Po3TeCl4 (Cm)

This crystal was derived from PoCl (C2/m; itself a constructed crystal) by replacing 25% of the Po by Te in an ordered pattern.

Method
Structure relaxed by r2SCAN+D3(BJ) in a DFT program. Relaxed separately: the hybrid HSE06+D3(BJ) and rVV10.

Computing times, on virtual CPUs of a shared AMD EPYC server
Method | k-points | One run
r2SCAN+D3(BJ) | 6×6×6 | 3.8 min on 1 CPU
rVV10 | 6×6×6 | 2.3 min on 2 CPUs
r2SCAN+D3(BJ)-ATM | 6×6×6 | 89 s on 2 CPUs
HSE06+D3(BJ) | 4×4×4 | 2.2 min on 4 CPUs
One run is the wall time to compute the 8-atom cell from scratch, at fixed geometry with those k-points, plus any analysis of its bands, orbitals and charges, which differs between methods. Semilocal runs correct the energies, forces and stresses of HSE06+D3(BJ) for a coarse k-mesh, and a single run's time leaves them out.

Spin-orbit coupling is left out of the properties listed below, though the crystal holds Te. Spin-orbit coupling splits the 6p bands of Po by 2 eV or more, so the gaps, masses and densities of states of a method without it are rough. HSE06+D3(BJ): In tests on layered crystals, this functional made a layer's own lattice about 1% too small, and put the layers about 3% too close. The HSE06+D3(BJ) k-mesh is coarse, which can put its gap about 0.05 eV off.

Properties
Property | r2SCAN+D3(BJ) | HSE06+D3(BJ) | rVV10
Band gap (eV) | 0.78 | 1.22 | 0.34
Formation energy (eV/atom) | −0.544 | −0.477 | −0.533
Volume per atom (Å³) | 30.94 | 29.26 | 31.11
Bulk modulus (GPa) | n/a | n/a | 19
Harmonic-mean electron mass (m_e) | 0.264 | 0.259 | n/a

In r2SCAN+D3(BJ) the gap is indirect; the valence edge is mainly Po p and Cl p; the conduction edge is mainly Po p.

Stability
At 0 K, r2SCAN+D3(BJ) finds no imaginary vibration at the zone centre. Its r2SCAN+D3(BJ) energy of mixing from PoCl and TeCl in the C2/m structure is −4 meV/atom.

Structure
The crystal is monoclinic (Cm). Its primitive cell in extended XYZ format, in Å:
8
Lattice="-4.1977 0 0 2.0989 6.8947 0.1673 2.0989 0.9666 -8.5282" pbc="T T T"
Cl -2.099 5.084 -0.345
Cl 2.099 2.726 -7.946
Cl 0 4.862 -5.745
Cl 0 3.089 -2.637
Te -2.099 1.98 -5.601
Po 2.099 5.821 -2.777
Po -2.099 1.072 -2.509
Po 2.099 6.812 -5.884